Relaxed surfaces of CaCu3Co4O12 (Im-3)

Miller indices refer to the conventional cell with roughly a = 7.1 Å. A slab's termination, or an adsorbate's site, needn't be the most stable one. Unless it was free, the lattice is the bulk crystal's, which may come from another functional.

A (110) slab (3 Ca, 12 Co, 9 Cu and 36 O atoms, net moment 11 μB), relaxed in r2SCAN with the first 24 atoms held:
60
Lattice="6.1157 0 0 -2.0386 5.7659 0 0 0 29.3438" pbc="T T F"
O -0.536 1.908 11.847
O 2.1 5.635 11.847
O 1.977 1.268 12.503
O 3.541 3.479 12.503
O -0.061 4.368 12.729
Ca 0 0 13.386
Co 3.058 0 13.386
Co -1.019 2.883 13.386
Cu 2.039 2.883 13.386
O 4.139 1.398 14.042
O 0.536 2.287 14.268
O 2.1 4.498 14.268
O 1.977 0.131 14.925
O 4.613 3.858 14.925
O 5.58 0.379 15.807
Co 1.019 1.441 15.883
Cu 4.077 1.441 15.883
Cu 0 4.324 15.883
Co 3.058 4.324 15.883
O 2.575 2.504 15.958
O 0.061 2.752 16.84
O 1.503 4.791 16.84
O 1.503 0.596 17.497
O 4.016 4.151 17.497
O 1.715 0.469 7.489
O 4.206 3.993 7.489
O 4.069 1.447 7.703
Cu -1.876 5.651 8.309
Co 3.133 0.019 8.408
Ca 2.188 2.777 8.43
Co 5.104 2.806 8.408
O 0.203 4.181 8.962
O 0.16 1.575 9.146
O 2.645 5.09 9.146
O 2.574 0.978 10.006
O 4.013 3.013 10.006
O 1.53 3.243 10.813
Co 1.03 1.429 10.888
Cu 0.035 4.3 10.856
Co 3.073 4.318 10.888
O -1.479 5.37 10.883
Cu 4.057 1.456 10.956
O 3.982 1.509 17.734
Cu 6.091 0.018 18.323
Co -1.015 2.887 18.384
Ca 2.045 2.878 18.392
Co 1.017 5.761 18.384
O 0.146 4.222 19.038
O 0.043 1.613 19.207
O 2.57 5.187 19.207
O 2.574 0.931 20.015
O 4.058 3.029 20.015
Co 0.976 1.38 20.907
Cu 4.153 1.388 20.912
Cu 0.1 4.254 20.945
Co 3.101 4.386 20.907
O 1.611 3.185 21.056
O -1.411 5.322 21.121
O -0.426 1.917 21.772
O 2.127 5.529 21.772

A (100) slab (3 Ca, 12 Co, 9 Cu and 36 O atoms, net moment 14.2 μB), relaxed in r2SCAN with the first 20 atoms held:
60
Lattice="7.0618 0 0 0 7.0618 0 0 0 24.3646" pbc="T T F"
O 1.354 3.531 11.041
O 5.707 3.531 11.041
O 0 1.248 11.147
O 0 5.814 11.147
Co 1.765 1.765 11.558
Co 5.296 1.765 11.558
Co 1.765 5.296 11.558
Co 5.296 5.296 11.558
O 3.531 2.283 11.969
O 3.531 4.779 11.969
O 2.176 0 12.076
O 4.885 0 12.076
Ca 0 0 13.324
Cu 3.531 0 13.324
O 1.248 2.176 13.324
O 5.814 2.176 13.324
Cu 0 3.531 13.324
Cu 3.531 3.531 13.324
O 1.248 4.885 13.324
O 5.814 4.885 13.324
O 5.005 0.073 7.44
O 2.037 7.015 7.452
O 3.49 2.205 7.602
O 3.593 4.938 7.619
Co 1.856 1.66 8.008
Co 5.272 1.677 7.988
Co 1.791 5.36 7.988
Co 5.244 5.365 7.989
O 0.023 1.328 8.415
O 5.691 3.494 8.367
O 1.389 3.571 8.378
O 7.02 5.752 8.395
Cu 7.056 0.003 9.744
Cu 0.003 3.528 9.698
Ca 3.54 3.537 9.753
O 2.267 1.317 9.852
O 4.757 1.356 9.856
O 2.289 5.715 9.852
O 4.787 5.734 9.856
Cu 3.531 7.058 9.902
O 4.972 0 14.542
O 2.095 7.061 14.532
O 3.536 2.184 14.578
O 3.536 4.875 14.581
Co 5.215 1.741 15.133
Co 1.842 1.785 15.084
Co 1.841 5.275 15.083
Co 5.215 5.32 15.132
O 7.049 1.513 15.738
O 7.05 5.547 15.738
O 1.75 3.53 15.777
O 5.34 3.53 15.775
Cu 0.011 3.53 16.142
Cu 0.757 7.061 16.639
Cu 3.518 -0.001 16.846
O 4.703 1.368 16.817
O 4.704 5.694 16.819
O 2.198 1.287 16.894
O 2.198 5.773 16.894
Ca 3.545 3.534 17.025

A (211) slab (4 Ca, 16 Co, 12 Cu and 48 O atoms, net moment 18.1 μB), relaxed in r2SCAN with the first 32 atoms held:
80
Lattice="6.1157 0 0 0 9.9869 0 0 0 27.2787" pbc="T T F"
O 2.575 8.448 11.499
O 1.977 5.876 11.791
O 4.139 4.337 11.922
O 4.016 0.656 12.008
Co 1.019 2.497 11.965
Cu 4.077 2.497 11.965
Co 1.019 7.49 11.965
Cu 4.077 7.49 11.965
O 0.061 9.104 12.139
O 5.58 6.532 12.431
O 0.536 4.111 12.81
O 2.575 2.422 13.027
O 0.061 1.539 13.276
Ca 2.039 0 13.406
Co 5.096 0 13.406
Cu 2.039 4.993 13.406
Co 5.096 4.993 13.406
O 4.016 8.448 13.537
O 1.503 7.565 13.785
O 3.541 5.876 14.003
O 4.613 3.454 14.382
O 4.016 0.883 14.674
Cu 0 2.497 14.848
Co 3.058 2.497 14.848
Cu 0 7.49 14.848
Co 3.058 7.49 14.848
O 0.061 9.33 14.805
O 6.054 5.65 14.891
O 2.1 4.111 15.022
O 1.503 1.539 15.314
O 2.575 9.104 15.693
O 4.613 7.415 15.91
O 1.895 1.25 7.401
O 5.959 8.554 7.683
Ca 3.952 9.873 7.799
Co 0.89 9.938 7.896
O 3.659 7.468 8.049
O 0.343 3.335 8.479
O 5.836 0.929 8.881
Cu 1.898 2.469 8.935
O 2.144 9.218 9.027
Co 5.021 2.614 9.135
Cu 2.129 7.366 9.082
Co 5.075 7.529 9.074
O 4.232 4.203 9.241
O 2.072 5.568 9.173
O 3.478 1.59 9.387
O 4.548 9.157 9.984
O 0.536 7.341 10.057
O 4.209 6.503 10.392
Co 3.024 0.012 10.547
Ca 0.074 4.971 10.51
Co 3.097 4.986 10.47
Cu 6.027 0.068 10.568
O 1.935 3.459 10.561
O 1.461 0.932 11.044
O 5.599 2.558 10.97
O 2.182 6.513 16.193
Co 1.041 5.028 16.284
Ca 4.112 5.011 16.258
Cu 4.08 9.951 16.316
Co 1.004 0.047 16.394
O 6.07 3.524 16.378
O 3.56 2.496 16.71
O 5.567 0.874 16.924
O 0.643 8.48 17.436
O 2.15 4.338 17.593
O 1.917 0.681 17.728
Cu 1.99 2.497 17.692
Co 5.142 2.472 17.717
O 6.094 5.885 17.658
Cu 2.279 7.635 17.744
Co 5.208 7.559 17.733
O 4.101 8.944 17.866
O 3.707 6.637 18.451
O 0.489 2.584 18.762
O 4.504 3.902 18.808
Co 3.041 5.012 19.135
Cu 0.111 4.563 19.167
O 1.609 5.112 20.063

A (310) slab (5 Ca, 20 Co, 15 Cu and 60 O atoms, net moment 24.9 μB), relaxed in r2SCAN with the first 40 atoms held:
100
Lattice="7.0618 0 0 -3.5309 11.1657 0 0 0 26.8065" pbc="T T F"
O 2.283 1.545 11.312
O 4.779 1.545 11.312
Co 1.765 3.35 11.48
Co 5.296 3.35 11.48
Cu 0 8.933 11.48
Ca 3.531 8.933 11.48
O -1.248 5.155 11.649
O 1.248 5.155 11.649
O 0 2.796 11.841
O -1.354 10.117 11.875
O 1.354 10.117 11.875
O 3.531 6.473 11.976
Cu 0 1.117 12.597
Cu 3.531 1.117 12.597
Co -1.765 6.699 12.597
Co 1.765 6.699 12.597
O 0 6.926 13.218
O 2.176 3.282 13.319
O 4.885 3.282 13.319
O 3.531 10.603 13.353
O -2.283 8.244 13.545
O 2.283 8.244 13.545
Ca 0 4.466 13.714
Cu 3.531 4.466 13.714
Co -1.765 10.049 13.714
Co 1.765 10.049 13.714
O 2.283 0.688 13.882
O 4.779 0.688 13.882
O 2.176 5.65 14.108
O 4.885 5.65 14.108
O 0 9.496 14.074
O 0 2.007 14.209
Co 1.765 2.233 14.83
Co 5.296 2.233 14.83
Cu 0 7.816 14.83
Cu 3.531 7.816 14.83
O 3.531 2.459 15.451
O 0 6.136 15.586
O -2.176 9.982 15.552
O 2.176 9.982 15.552
O 0 4.331 7.404
O 3.531 4.509 8.247
Co 1.626 4.59 8.185
Co 5.436 4.59 8.185
O 1.393 0.974 8.914
O 5.669 0.974 8.914
O 0 8.371 8.89
O -1.305 6.144 9.118
O 1.305 6.144 9.118
Cu 0 2.103 9.297
Ca 3.531 2.174 9.291
Co -1.7 7.962 9.281
Co 1.7 7.962 9.281
O 3.531 7.355 9.403
O -2.257 9.621 9.416
O 2.257 9.621 9.416
O 1.354 3.343 9.629
O 5.708 3.343 9.629
O 0 11.019 9.656
Cu 3.531 5.621 10.218
Co -1.741 11.134 10.309
Co 1.741 11.134 10.309
Cu 0 5.673 10.38
O 0 0.191 10.984
O 3.531 3.887 10.983
O -1.343 7.741 11.162
O 1.343 7.741 11.162
O 1.251 3.789 15.808
O 5.81 3.789 15.808
Cu 0 0.013 15.874
Ca 3.531 0.026 15.908
Co -1.754 5.58 15.976
Co 1.754 5.58 15.976
O -2.27 7.362 16.1
O 2.27 7.362 16.1
O 1.357 1.18 16.313
O 5.705 1.18 16.313
O 0 8.811 16.428
O 3.531 5.039 16.498
Co -1.792 8.853 17.046
Co 1.792 8.853 17.046
Cu 3.531 3.297 17.182
Cu 0 3.431 17.162
O -1.368 5.565 17.744
O 1.368 5.565 17.744
O 3.531 8.803 17.768
O 3.531 1.583 17.979
Cu 0 6.708 18.139
Co 1.699 1.297 18.225
Co 5.363 1.297 18.225
Ca 3.531 6.599 18.181
O 1.42 2.995 18.297
O 5.642 2.995 18.297
O -1.561 10.501 18.344
O 1.561 10.501 18.344
O -1.28 7.955 18.616
O 1.28 7.955 18.616
Cu 3.531 10.385 18.591
Cu 0 9.424 18.861
O 0 0.969 18.967
